Relaxed structures: P63/mmc Na3As(0001) on Pm-3m SrZrO3(100)

5 cells of Na3As(0001) on 6 of SrZrO3(100), with [1-100] along [010]; the film is strained by −0.9% and −4.6% in the plane and +0.7% along its normal. The learned potential PET-MAD placed the film on the substrate, for up to three pairs of terminations. DFT then relaxed up to 6 Å on each side of the interface, with the rest of the substrate held and the rest of the film rigid, and the same atoms of each slab alone.

The interface (25 As, 75 Na, 90 O, 30 Sr and 30 Zr atoms), relaxed in r2SCAN+rVV10:
250
Lattice="-8.2797 0 0 -4.1398 -12.4195 0 0 0 56" pbc="T T F"
O -10.368 -10.366 7.528
O -6.228 -10.366 7.528
O -6.228 -6.226 7.528
O -2.088 -6.226 7.528
O -6.228 -2.087 7.528
O -2.088 -2.087 7.528
Sr -12.408 -12.409 7.839
Sr -8.268 -12.409 7.839
Sr -8.268 -8.269 7.839
Sr -4.128 -8.269 7.839
Sr -8.268 -4.129 7.839
Sr -4.128 -4.129 7.839
Zr -10.35 -10.351 9.554
O -8.282 -10.357 9.611
Zr -6.21 -10.351 9.554
O -4.142 -10.357 9.611
O -10.353 -8.283 9.61
O -6.213 -8.283 9.61
O -8.282 -6.217 9.611
Zr -6.211 -6.211 9.554
O -4.142 -6.217 9.611
Zr -2.071 -6.211 9.554
O -6.213 -4.143 9.61
O -2.073 -4.143 9.61
O -8.282 -2.077 9.611
Zr -6.21 -2.071 9.554
O -4.142 -2.077 9.611
Zr -2.071 -2.071 9.554
O -6.213 -0.003 9.61
O -2.073 -0.003 9.61
O -10.35 -10.351 11.685
O -6.21 -10.351 11.685
Sr -8.28 -8.282 11.746
Sr -4.14 -8.282 11.746
O -6.21 -6.211 11.685
O -2.07 -6.211 11.685
Sr -8.28 -4.142 11.746
Sr -4.14 -4.142 11.746
O -6.21 -2.071 11.685
O -2.07 -2.071 11.685
Sr -4.14 -0.002 11.746
Sr 0 -0.002 11.746
Zr -10.35 -10.35 13.741
O -8.28 -10.35 13.741
Zr -6.21 -10.35 13.741
O -4.14 -10.35 13.741
O -10.35 -8.28 13.741
O -6.21 -8.28 13.741
O -8.28 -6.21 13.741
Zr -6.21 -6.21 13.741
O -4.14 -6.21 13.741
Zr -2.07 -6.21 13.741
O -6.21 -4.14 13.741
O -2.07 -4.14 13.741
O -8.28 -2.07 13.741
Zr -6.21 -2.07 13.741
O -4.14 -2.07 13.741
Zr -2.07 -2.07 13.741
O -6.21 0 13.741
O -2.07 0 13.741
O -10.35 -10.35 15.811
O -6.21 -10.35 15.811
Sr -8.28 -8.28 15.811
Sr -4.14 -8.28 15.811
O -6.21 -6.21 15.811
O -2.07 -6.21 15.811
Sr -8.28 -4.14 15.811
Sr -4.14 -4.14 15.811
O -6.21 -2.07 15.811
O -2.07 -2.07 15.811
Sr -4.14 0 15.811
Sr 0 0 15.811
Zr -10.35 -10.35 17.881
O -8.28 -10.35 17.881
Zr -6.21 -10.35 17.881
O -4.14 -10.35 17.881
O -10.35 -8.28 17.881
O -6.21 -8.28 17.881
O -8.28 -6.21 17.881
Zr -6.21 -6.21 17.881
O -4.14 -6.21 17.881
Zr -2.07 -6.21 17.881
O -6.21 -4.14 17.881
O -2.07 -4.14 17.881
O -8.28 -2.07 17.881
Zr -6.21 -2.07 17.881
O -4.14 -2.07 17.881
Zr -2.07 -2.07 17.881
O -6.21 0 17.881
O -2.07 0 17.881
O -10.35 -10.35 19.951
O -6.21 -10.35 19.951
Sr -8.28 -8.28 19.951
Sr -4.14 -8.28 19.951
O -6.21 -6.21 19.951
O -2.07 -6.21 19.951
Sr -8.28 -4.14 19.951
Sr -4.14 -4.14 19.951
O -6.21 -2.07 19.951
O -2.07 -2.07 19.951
Sr -4.14 0 19.951
Sr 0 0 19.951
O -6.675 -12.417 21.904
O -10.823 -8.281 21.897
O -4.138 -10.795 22.034
Zr -6.213 -10.372 22.012
Zr -10.347 -10.328 22.003
O -8.277 -9.897 22.009
O -8.275 -6.662 21.953
Zr -6.223 -6.214 22.019
Zr -2.068 -6.206 21.997
O -6.633 -4.14 21.967
O -1.615 -4.142 22.036
O -4.141 -2.504 22.039
Zr -6.22 -2.059 22.013
Zr -2.072 -2.078 22.004
O -8.275 -1.621 21.967
O -9.912 -12.408 22.077
O -5.779 -8.289 22.09
O -4.141 -5.783 22.063
O -10.24 -6.484 24.029
O -1.999 -1.805 24.035
O -6.243 -10.56 24.099
O -10.33 -10.121 24.077
Sr -4.08 -8.253 24.051
Sr -8.275 -8.238 24.067
O -6.317 -6.106 24.104
Sr -8.195 -4.137 24.093
Sr -4.362 -4.131 24.116
O -6.275 -2.185 24.088
Sr -4.07 -0.029 24.065
Sr -0.044 -0.046 24.075
O -2.202 -4.147 25.386
O -10.525 -12.359 25.902
O -6.371 -8.333 25.991
O -4.135 -6.376 25.967
Zr -2.073 -6.105 25.994
Zr -2.071 -2.203 26.024
O -4.133 -1.913 25.981
O -8.282 -10.541 26.146
Zr -6.195 -10.444 26.134
Zr -10.325 -10.247 26.079
O -4.134 -10.179 26.102
O -10.145 -8.201 26.078
O -8.288 -2.283 26.085
O -1.878 -0.096 26.119
Zr -6.223 -6.237 26.201
O -8.3 -5.988 26.153
O -6.053 -4.127 26.196
Zr -6.221 -2.004 26.165
Na -4.112 -8.205 27.411
Na -4.018 -0.12 27.436
Na -12.325 -12.235 27.48
Na -8.178 -8.442 27.529
Na -7.959 -4.101 27.6
Na -4.754 -4.062 28.135
As -2.114 -3.969 28.926
As -6.282 -6.475 29.093
As -6.287 -1.582 29.07
As -6.264 -11.246 29.218
As -10.43 -9.099 29.296
Na -9.122 -6.449 29.438
Na -0.866 -1.537 29.525
Na -9.063 -11.479 29.803
Na -4.929 -8.903 29.959
Na -3.651 -6.168 30.312
Na -3.713 -1.905 30.38
Na -11.854 -11.431 30.538
Na -7.285 -4.006 30.514
Na -7.739 -8.958 30.58
Na -2.041 -4.017 32.025
Na -6.333 -11.525 32.097
Na -10.46 -8.905 32.142
Na -6.286 -6.485 32.1
Na -6.306 -1.498 32.098
As -11.841 -11.458 33.574
Na -9.052 -11.457 33.574
As -7.701 -8.974 33.574
Na -4.912 -8.973 33.574
Na -9.052 -6.489 33.574
As -3.561 -6.49 33.574
As -7.701 -4.006 33.574
Na -4.912 -4.005 33.574
As -3.561 -1.522 33.574
Na -0.772 -1.521 33.574
Na -6.287 -11.457 35.088
Na -10.426 -8.973 35.088
Na -6.287 -6.489 35.088
Na -2.147 -4.005 35.088
Na -6.287 -1.521 35.088
Na -11.797 -11.457 36.553
Na -7.657 -8.973 36.553
Na -3.518 -6.49 36.553
Na -7.657 -4.006 36.553
Na -3.518 -1.522 36.553
Na -9.031 -11.456 38.067
As -6.24 -11.455 38.068
As -10.38 -8.972 38.068
Na -4.891 -8.973 38.067
Na -9.031 -6.489 38.067
As -6.24 -6.488 38.068
Na -4.891 -4.005 38.067
As -2.101 -4.004 38.068
As -6.24 -1.52 38.068
Na -0.752 -1.521 38.067
Na -11.797 -11.457 39.583
Na -7.657 -8.973 39.583
Na -3.518 -6.489 39.583
Na -7.657 -4.005 39.583
Na -3.518 -1.521 39.583
Na -6.287 -11.457 41.05
Na -10.427 -8.973 41.05
Na -6.287 -6.489 41.05
Na -2.147 -4.005 41.05
Na -6.287 -1.521 41.05
As -11.841 -11.458 42.565
Na -9.052 -11.457 42.565
As -7.701 -8.974 42.565
Na -4.912 -8.973 42.565
Na -9.052 -6.489 42.565
As -3.561 -6.49 42.565
As -7.701 -4.006 42.565
Na -4.912 -4.005 42.565
As -3.561 -1.522 42.565
Na -0.772 -1.521 42.565
Na -6.291 -11.458 44.08
Na -10.431 -8.974 44.08
Na -6.291 -6.49 44.08
Na -2.151 -4.006 44.08
Na -6.291 -1.522 44.08
Na -11.791 -11.461 45.525
Na -7.651 -8.977 45.525
Na -3.511 -6.494 45.525
Na -7.651 -4.01 45.525
Na -3.511 -1.526 45.525
Na -9.012 -11.456 47.011
Na -4.873 -8.972 47.011
Na -9.012 -6.488 47.011
Na -4.873 -4.004 47.011
Na -0.733 -1.52 47.011
As -6.225 -11.458 47.081
As -10.365 -8.974 47.081
As -6.225 -6.49 47.081
As -2.086 -4.007 47.081
As -6.225 -1.523 47.081
Na -11.791 -11.453 48.534
Na -7.651 -8.969 48.534
Na -3.511 -6.485 48.534
Na -7.651 -4.002 48.534
Na -3.511 -1.518 48.534

The strained slab of P63/mmc Na3As(0001) alone (25 As and 75 Na atoms), relaxed in r2SCAN+rVV10:
100
Lattice="-8.2797 0 0 -4.1398 -12.4195 0 0 0 34.56" pbc="T T F"
Na -11.789 -11.435 6.825
Na -7.667 -8.972 6.821
Na -3.516 -6.461 6.819
Na -7.654 -4 6.819
Na -3.53 -1.486 6.819
As -6.225 -11.443 8.281
As -10.365 -8.959 8.288
As -6.224 -6.472 8.275
As -2.084 -3.991 8.28
As -6.225 -1.506 8.274
Na -0.733 -1.508 8.346
Na -9.016 -11.444 8.393
Na -4.875 -8.956 8.351
Na -9.013 -6.473 8.362
Na -4.87 -3.986 8.364
Na -11.796 -11.44 9.821
Na -7.645 -8.958 9.821
Na -3.514 -6.484 9.815
Na -7.655 -3.981 9.817
Na -3.499 -1.518 9.819
Na -6.286 -11.45 11.274
Na -10.424 -8.954 11.275
Na -6.287 -6.465 11.267
Na -2.149 -4.003 11.274
Na -6.285 -1.508 11.27
As -11.85 -11.444 12.781
Na -9.061 -11.442 12.781
As -7.71 -8.96 12.781
Na -4.921 -8.959 12.781
Na -9.061 -6.475 12.781
As -3.57 -6.476 12.781
As -7.71 -3.992 12.781
Na -4.921 -3.991 12.781
As -3.57 -1.508 12.781
Na -0.782 -1.507 12.781
Na -6.296 -11.442 14.296
Na -10.435 -8.958 14.296
Na -6.296 -6.474 14.296
Na -2.156 -3.991 14.296
Na -6.296 -1.507 14.296
Na -11.806 -11.443 15.76
Na -7.666 -8.959 15.76
Na -3.527 -6.475 15.76
Na -7.666 -3.991 15.76
Na -3.527 -1.507 15.76
Na -9.04 -11.442 17.275
As -6.25 -11.441 17.276
As -10.389 -8.957 17.276
Na -4.901 -8.958 17.275
Na -9.04 -6.474 17.275
As -6.25 -6.473 17.276
Na -4.901 -3.99 17.275
As -2.11 -3.989 17.276
As -6.25 -1.505 17.276
Na -0.761 -1.506 17.275
Na -11.806 -11.442 18.791
Na -7.667 -8.958 18.791
Na -3.527 -6.474 18.791
Na -7.667 -3.99 18.791
Na -3.527 -1.507 18.791
Na -6.296 -11.442 20.257
Na -10.436 -8.958 20.257
Na -6.296 -6.474 20.257
Na -2.156 -3.99 20.257
Na -6.296 -1.506 20.257
As -11.85 -11.444 21.772
Na -9.061 -11.442 21.772
As -7.71 -8.96 21.772
Na -4.921 -8.959 21.772
Na -9.061 -6.475 21.772
As -3.57 -6.476 21.772
As -7.71 -3.992 21.772
Na -4.921 -3.991 21.772
As -3.57 -1.508 21.772
Na -0.782 -1.507 21.772
Na -6.3 -11.443 23.287
Na -10.44 -8.959 23.287
Na -6.3 -6.475 23.287
Na -2.16 -3.991 23.287
Na -6.3 -1.508 23.287
Na -11.8 -11.447 24.733
Na -7.66 -8.963 24.733
Na -3.521 -6.479 24.733
Na -7.66 -3.995 24.733
Na -3.521 -1.511 24.733
Na -9.022 -11.441 26.219
Na -4.882 -8.957 26.219
Na -9.022 -6.474 26.219
Na -4.882 -3.99 26.219
Na -0.742 -1.506 26.219
As -6.234 -11.444 26.288
As -10.374 -8.96 26.288
As -6.234 -6.476 26.288
As -2.095 -3.992 26.288
As -6.234 -1.508 26.288
Na -11.8 -11.439 27.741
Na -7.66 -8.955 27.741
Na -3.52 -6.471 27.741
Na -7.66 -3.987 27.741
Na -3.52 -1.503 27.741

The interface (25 As, 75 Na, 90 O, 30 Sr and 30 Zr atoms), relaxed in r2SCAN+rVV10:
250
Lattice="-8.2797 0 0 -4.1398 -12.4195 0 0 0 56" pbc="T T F"
Zr -10.352 -10.354 7.33
O -8.278 -10.355 7.343
Zr -6.212 -10.354 7.33
O -4.138 -10.355 7.343
O -10.344 -8.284 7.343
O -6.204 -8.284 7.343
O -8.278 -6.216 7.343
Zr -6.212 -6.215 7.33
O -4.138 -6.216 7.343
Zr -2.072 -6.215 7.33
O -6.204 -4.144 7.343
O -2.064 -4.144 7.343
O -8.278 -2.076 7.343
Zr -6.212 -2.075 7.33
O -4.138 -2.076 7.343
Zr -2.072 -2.075 7.33
O -6.204 -0.004 7.343
O -2.064 -0.004 7.343
Sr -8.287 -8.285 9.164
Sr -4.148 -8.285 9.164
Sr -8.288 -4.145 9.164
Sr -4.148 -4.145 9.164
Sr -4.148 -0.006 9.164
Sr -0.008 -0.006 9.164
O -10.345 -10.351 9.283
O -6.205 -10.351 9.283
O -10.345 -6.212 9.283
O -6.205 -6.212 9.283
O -6.205 -2.072 9.283
O -2.065 -2.072 9.283
Zr -10.349 -10.35 11.375
Zr -6.209 -10.35 11.375
O -8.275 -10.35 11.37
O -4.136 -10.35 11.37
O -10.336 -8.281 11.372
O -6.196 -8.281 11.372
Zr -10.349 -6.211 11.375
O -8.275 -6.21 11.37
Zr -6.209 -6.211 11.375
O -4.136 -6.21 11.37
O -6.196 -4.141 11.372
O -2.056 -4.141 11.372
O -8.275 -2.07 11.37
Zr -6.209 -2.071 11.375
O -4.136 -2.07 11.37
Zr -2.069 -2.071 11.375
O -6.196 -0.001 11.372
O -2.056 -0.001 11.372
O -10.35 -10.35 13.421
O -6.21 -10.35 13.421
Sr -8.28 -8.28 13.421
Sr -4.14 -8.28 13.421
O -6.21 -6.21 13.421
O -2.07 -6.21 13.421
Sr -8.28 -4.14 13.421
Sr -4.14 -4.14 13.421
O -6.21 -2.07 13.421
O -2.07 -2.07 13.421
Sr -4.14 0 13.421
Sr 0 0 13.421
Zr -10.35 -10.35 15.491
O -8.28 -10.35 15.491
Zr -6.21 -10.35 15.491
O -4.14 -10.35 15.491
O -10.35 -8.28 15.491
O -6.21 -8.28 15.491
O -8.28 -6.21 15.491
Zr -6.21 -6.21 15.491
O -4.14 -6.21 15.491
Zr -2.07 -6.21 15.491
O -6.21 -4.14 15.491
O -2.07 -4.14 15.491
O -8.28 -2.07 15.491
Zr -6.21 -2.07 15.491
O -4.14 -2.07 15.491
Zr -2.07 -2.07 15.491
O -6.21 0 15.491
O -2.07 0 15.491
O -10.35 -10.35 17.561
O -6.21 -10.35 17.561
Sr -8.28 -8.28 17.561
Sr -4.14 -8.28 17.561
O -6.21 -6.21 17.561
O -2.07 -6.21 17.561
Sr -8.28 -4.14 17.561
Sr -4.14 -4.14 17.561
O -6.21 -2.07 17.561
O -2.07 -2.07 17.561
Sr -4.14 0 17.561
Sr 0 0 17.561
Zr -10.35 -10.35 19.631
O -8.28 -10.35 19.631
Zr -6.21 -10.35 19.631
O -4.14 -10.35 19.631
O -10.35 -8.28 19.631
O -6.21 -8.28 19.631
O -8.28 -6.21 19.631
Zr -6.21 -6.21 19.631
O -4.14 -6.21 19.631
Zr -2.07 -6.21 19.631
O -6.21 -4.14 19.631
O -2.07 -4.14 19.631
O -8.28 -2.07 19.631
Zr -6.21 -2.07 19.631
O -4.14 -2.07 19.631
Zr -2.07 -2.07 19.631
O -6.21 0 19.631
O -2.07 0 19.631
Sr -12.351 -12.407 21.632
Sr -4.175 -8.375 21.637
Sr -8.192 -8.262 21.621
Sr -8.288 -4.182 21.635
Sr -4.148 -0.121 21.626
O -10.592 -10.448 21.701
O -6.089 -10.169 21.692
O -6.403 -6.339 21.694
O -10.217 -5.988 21.707
Sr -4.04 -4.115 21.652
O -2.191 -2.18 21.701
O -6.107 -1.922 21.709
O -5.759 -12.388 23.516
O -8.318 -10.812 23.474
O -4.125 -6.639 23.545
O -5.734 -4.183 23.549
O -9.948 -8.262 23.575
O -8.252 -2.516 23.583
Zr -10.35 -10.32 23.755
Zr -6.31 -10.334 23.763
O -6.699 -8.293 23.822
Zr -6.232 -6.207 23.758
Zr -2.075 -6.155 23.769
Zr -6.212 -2.098 23.796
Zr -2.069 -1.995 23.786
O -4.122 -1.618 23.849
O -4.169 -9.989 23.981
O -8.277 -5.773 23.983
O -2.474 -4.101 23.965
O -6.59 -0.014 24.002
Sr -8.441 -12.276 25.625
Sr -4.351 -12.121 25.612
Sr -8.478 -8.16 25.643
Sr -4.069 -8.126 25.595
Sr -4.317 -4.316 25.665
Sr -8.367 -3.808 25.706
O -6.517 -10.663 25.78
O -10.008 -10.167 25.768
O -2.246 -6.445 25.807
O -5.853 -6.296 25.768
O -6.212 -2.563 25.786
O -1.67 -1.766 25.767
Na -6.124 -6.84 27.854
Na -10.133 -5.752 27.909
Na -1.945 -1.287 27.864
Na -10.099 -10.29 27.952
Na -5.941 -2.626 27.976
Na -6.877 -10.35 28.078
As -8.532 -7.921 29.172
As -4.421 -0.348 29.153
As -4.343 -10.365 29.258
As -8.545 -3.067 29.312
As -4.392 -5.23 29.355
Na -7.284 -0.441 29.519
Na -3.143 -7.856 29.559
Na -3.063 -2.846 29.823
Na -7.209 -5.43 29.911
Na -6.037 -12.319 30.681
Na -9.584 -10.36 30.711
Na -6.014 -8.365 30.656
Na -10.013 -5.33 30.828
Na -5.86 -2.944 30.852
Na -4.243 -10.354 32.23
Na -8.648 -2.764 32.238
Na -8.606 -7.832 32.262
Na -4.49 -5.514 32.26
Na -4.477 -0.456 32.263
As -9.996 -10.352 33.773
Na -7.207 -10.351 33.773
As -5.856 -7.868 33.773
Na -3.068 -7.867 33.773
As -9.996 -5.384 33.773
Na -7.207 -5.383 33.773
As -5.856 -2.901 33.773
Na -3.068 -2.9 33.773
Na -7.207 -0.416 33.773
As -1.717 -0.417 33.773
Na -4.442 -10.351 35.287
Na -8.582 -7.867 35.287
Na -4.442 -5.383 35.287
Na -8.582 -2.899 35.287
Na -4.442 -0.415 35.287
Na -9.953 -10.351 36.752
Na -5.813 -7.868 36.752
Na -9.953 -5.384 36.752
Na -5.813 -2.9 36.752
Na -1.673 -0.416 36.752
Na -7.187 -10.351 38.267
As -4.396 -10.35 38.267
As -8.536 -7.866 38.267
Na -3.047 -7.867 38.267
Na -7.187 -5.383 38.267
As -4.396 -5.382 38.267
As -8.536 -2.898 38.267
Na -3.047 -2.899 38.267
Na -7.187 -0.415 38.267
As -4.396 -0.414 38.267
Na -9.953 -10.351 39.782
Na -5.813 -7.867 39.782
Na -9.953 -5.383 39.782
Na -5.813 -2.899 39.782
Na -1.673 -0.415 39.782
Na -4.442 -10.351 41.249
Na -8.582 -7.867 41.249
Na -4.442 -5.383 41.249
Na -8.582 -2.899 41.249
Na -4.442 -0.415 41.249
As -9.996 -10.352 42.764
Na -7.207 -10.351 42.764
As -5.856 -7.868 42.764
Na -3.068 -7.867 42.764
As -9.996 -5.384 42.764
Na -7.207 -5.383 42.764
As -5.856 -2.901 42.764
Na -3.068 -2.9 42.764
Na -7.207 -0.416 42.764
As -1.717 -0.417 42.764
Na -4.446 -10.352 44.279
Na -8.586 -7.868 44.279
Na -4.446 -5.384 44.279
Na -8.586 -2.9 44.279
Na -4.446 -0.416 44.279
Na -9.947 -10.355 45.725
Na -5.807 -7.871 45.725
Na -9.947 -5.388 45.725
Na -5.807 -2.904 45.725
Na -1.667 -0.42 45.725
Na -7.168 -10.35 47.211
Na -3.028 -7.866 47.211
Na -7.168 -5.382 47.211
Na -3.028 -2.898 47.211
Na -7.168 -0.414 47.211
As -4.381 -10.352 47.28
As -8.521 -7.869 47.28
As -4.381 -5.385 47.28
As -8.521 -2.901 47.28
As -4.381 -0.417 47.28
Na -9.946 -10.347 48.733
Na -5.806 -7.864 48.733
Na -9.946 -5.38 48.733
Na -5.806 -2.896 48.733
Na -1.667 -0.412 48.733
